Relaxed crystal structures

Ru3Ge (P4/mmm), relaxed in r2SCAN:
{"group": "P4/mmm", "cell": {"a": 2.846, "c": 6.706}, "sites": [["Ru", "1a", 0, 0, 0], ["Ru", "2h", 0.5, 0.5, 0.27], ["Ge", "1b", 0, 0, 0.5]]}

Ru3Rh (P21/m), relaxed in r2SCAN:
{"group": "P2_1/m", "cell": {"a": 4.689, "b": 2.704, "c": 8.548, "beta": 90}, "sites": [["Rh", "2e", 0.083, 0.25, 0.1282], ["Ru", "2e", 0.4165, 0.25, 0.8725], ["Ru", "2e", 0.417, 0.25, 0.3766], ["Ru", "2e", 0.0833, 0.25, 0.6215]]}

VRu3 (P21/m), relaxed in r2SCAN:
{"group": "P2_1/m", "cell": {"a": 4.619, "b": 2.719, "c": 8.615, "beta": 87.95}, "sites": [["V", "2e", 0.1134, 0.25, 0.137], ["Ru", "2e", 0.3828, 0.25, 0.8762], ["Ru", "2e", 0.4306, 0.25, 0.3677], ["Ru", "2e", 0.0748, 0.25, 0.6231]]}

Ru3Rh (P-3m1), relaxed in r2SCAN:
{"group": "P-3m1", "cell": {"a": 5.397, "c": 15.073}, "sites": [["Rh", "1a", 0, 0, 0], ["Ru", "3e", 0.5, 0, 0], ["Ru", "2d", "1/3", "2/3", 0.1444], ["Ru", "6i", 0.8332, 0.1668, 0.145], ["Ru", "2c", 0, 0, 0.2816], ["Ru", "6i", 0.501, 0.499, 0.283], ["Ru", "2d", "1/3", "2/3", 0.4224], ["Rh", "6i", 0.8328, 0.1672, 0.4259]]}

Ru3B (P-31m), relaxed in r2SCAN:
{"group": "P-31m", "cell": {"a": 4.771, "c": 4.938}, "sites": [["Ru", "6k", 0.3321, 0, 0.279], ["B", "2c", "1/3", "2/3", 0]]}

Ru3B (P63/mcm), no spin, relaxed in r2SCAN:
{"group": "P6_3/mcm", "cell": {"a": 4.731, "c": 10.104}, "sites": [["Ru", "12k", 0.3369, 0, 0.1065], ["B", "4c", "1/3", "2/3", 0.25]]}

Ru3Zn (P21/m), relaxed in r2SCAN:
{"group": "P2_1/m", "cell": {"a": 4.628, "b": 2.721, "c": 8.615, "beta": 89.78}, "sites": [["Zn", "2e", 0.0771, 0.25, 0.1258], ["Ru", "2e", 0.4189, 0.25, 0.8745], ["Ru", "2e", 0.4164, 0.25, 0.3769], ["Ru", "2e", 0.0797, 0.25, 0.6181]]}

Ru3Rh (C2/m), relaxed in r2SCAN:
{"group": "C2/m", "cell": {"a": 4.682, "b": 8.116, "c": 17.107, "beta": 89.98}, "sites": [["Ru", "4i", 0.1665, 0, 0.0647], ["Rh", "8j", 0.1659, 0.3333, 0.0643], ["Ru", "4i", 0.8338, 0, 0.1899], ["Ru", "8j", 0.8327, 0.3335, 0.1894], ["Ru", "4i", 0.1677, 0, 0.3123], ["Ru", "8j", 0.1663, 0.3327, 0.3117], ["Rh", "4i", 0.8336, 0, 0.4364], ["Ru", "8j", 0.8348, 0.3331, 0.4365]]}

Ru3Rh (Amm2), relaxed in r2SCAN:
{"group": "Amm2", "cell": {"a": 8.551, "b": 8.11, "c": 4.683}, "sites": [["Rh", "2a", 0, 0, 0], ["Ru", "4d", 0, 0.3322, 0.0032], ["Rh", "4c", 0.2516, 0, 0.3357], ["Ru", "8f", 0.2523, 0.3328, 0.3341], ["Ru", "2b", 0.5, 0, -0.0008], ["Ru", "4e", 0.5, 0.3318, 0.0028]]}

Ru3Rh (R-3m), relaxed in r2SCAN:
{"group": "R-3m", "cell": {"a": 2.702, "c": 51.492}, "sites": [["Rh", "6c", 0, 0, 0.3114], ["Ru", "6c", 0, 0, 0.0638], ["Ru", "6c", 0, 0, 0.2288], ["Ru", "6c", 0, 0, 0.1459]]}
